Relaxed structures from a DFT study of atomic N adsorbed on Cu(111)

They can include metastable forms and reference structures, such as a clean host or a free molecule. Learned potentials proposed many of the starting structures, and made any amorphous part.

A slab (Cu64N), relaxed in rev-vdW-DF2 with the first 32 atoms held:
65
Lattice="10.2041 0 0 -5.102 8.837 0 0 0 20" pbc="T T F"
Cu 1.276 0.736 6
Cu 3.826 0.736 6
Cu 6.378 0.736 6
Cu 8.929 0.736 6
Cu 0 2.946 6
Cu 2.551 2.946 6
Cu 5.102 2.946 6
Cu 7.653 2.946 6
Cu -1.276 5.155 6
Cu 1.275 5.155 6
Cu 3.826 5.155 6
Cu 6.378 5.155 6
Cu -2.551 7.364 6
Cu 0 7.364 6
Cu 2.551 7.364 6
Cu 5.102 7.364 6
Cu 0 0 8.083
Cu 2.551 0 8.083
Cu 5.102 0 8.083
Cu 7.653 0 8.083
Cu -1.276 2.209 8.083
Cu 1.275 2.209 8.083
Cu 3.826 2.209 8.083
Cu 6.378 2.209 8.083
Cu -2.551 4.418 8.083
Cu 0 4.418 8.083
Cu 2.551 4.418 8.083
Cu 5.102 4.418 8.083
Cu -3.827 6.628 8.083
Cu -1.276 6.628 8.083
Cu 1.276 6.628 8.083
Cu 3.826 6.628 8.083
Cu 2.521 1.494 10.132
Cu -1.303 3.695 10.148
Cu 1.251 3.696 10.13
Cu 3.793 3.697 10.132
Cu 6.352 3.694 10.145
Cu -2.581 5.908 10.145
Cu -0.025 5.908 10.148
Cu 5.069 5.909 10.143
Cu -3.858 8.12 10.143
Cu -1.299 8.117 10.145
Cu -0.037 1.489 10.161
Cu 5.086 1.482 10.165
Cu 7.627 1.48 10.17
Cu 2.518 5.915 10.161
Cu 1.256 8.119 10.169
Cu 3.791 8.121 10.16
Cu 1.257 0.767 12.194
Cu 3.764 0.766 12.197
Cu -0.021 2.987 12.191
Cu 2.513 2.968 12.205
Cu 5.045 2.985 12.197
Cu 7.616 3.009 12.199
Cu -1.316 5.178 12.204
Cu 1.229 5.152 12.191
Cu 3.791 5.155 12.194
Cu 6.336 5.177 12.208
Cu -2.591 7.388 12.208
Cu -0.074 7.364 12.199
Cu 5.091 7.37 12.187
Cu 6.269 0.799 12.307
Cu 8.965 0.813 12.299
Cu 2.502 7.295 12.299
N 7.624 0.017 13.262

A slab (Cu64N), relaxed in rev-vdW-DF2 with the first 32 atoms held:
65
Lattice="10.2041 0 0 -5.102 8.837 0 0 0 20" pbc="T T F"
Cu 1.276 0.736 6
Cu 3.826 0.736 6
Cu 6.378 0.736 6
Cu 8.929 0.736 6
Cu 0 2.946 6
Cu 2.551 2.946 6
Cu 5.102 2.946 6
Cu 7.653 2.946 6
Cu -1.276 5.155 6
Cu 1.275 5.155 6
Cu 3.826 5.155 6
Cu 6.378 5.155 6
Cu -2.551 7.364 6
Cu 0 7.364 6
Cu 2.551 7.364 6
Cu 5.102 7.364 6
Cu 0 0 8.083
Cu 2.551 0 8.083
Cu 5.102 0 8.083
Cu 7.653 0 8.083
Cu -1.276 2.209 8.083
Cu 1.275 2.209 8.083
Cu 3.826 2.209 8.083
Cu 6.378 2.209 8.083
Cu -2.551 4.418 8.083
Cu 0 4.418 8.083
Cu 2.551 4.418 8.083
Cu 5.102 4.418 8.083
Cu -3.827 6.628 8.083
Cu -1.276 6.628 8.083
Cu 1.276 6.628 8.083
Cu 3.826 6.628 8.083
Cu 2.515 1.485 10.139
Cu 5.078 1.485 10.14
Cu -1.306 3.697 10.15
Cu 1.25 3.695 10.141
Cu 3.796 3.704 10.139
Cu 6.343 3.692 10.138
Cu -2.581 5.906 10.149
Cu -0.031 5.906 10.149
Cu -1.303 8.122 10.138
Cu -0.036 1.491 10.157
Cu 7.637 1.483 10.16
Cu 2.515 5.91 10.157
Cu 5.076 5.917 10.155
Cu -3.863 8.107 10.155
Cu 1.257 8.107 10.159
Cu 3.797 8.116 10.168
Cu 1.269 0.781 12.195
Cu 3.785 0.757 12.203
Cu 6.307 0.775 12.194
Cu -0.038 2.996 12.193
Cu 2.512 2.966 12.198
Cu 5.062 2.969 12.203
Cu 7.607 2.993 12.199
Cu 3.783 5.135 12.195
Cu -1.321 5.18 12.219
Cu 1.211 5.16 12.192
Cu 6.352 5.164 12.198
Cu -2.573 7.379 12.198
Cu -0.064 7.378 12.199
Cu 8.898 0.863 12.322
Cu 2.427 7.324 12.316
Cu 5.123 7.35 12.301
N 3.771 8.131 13.265
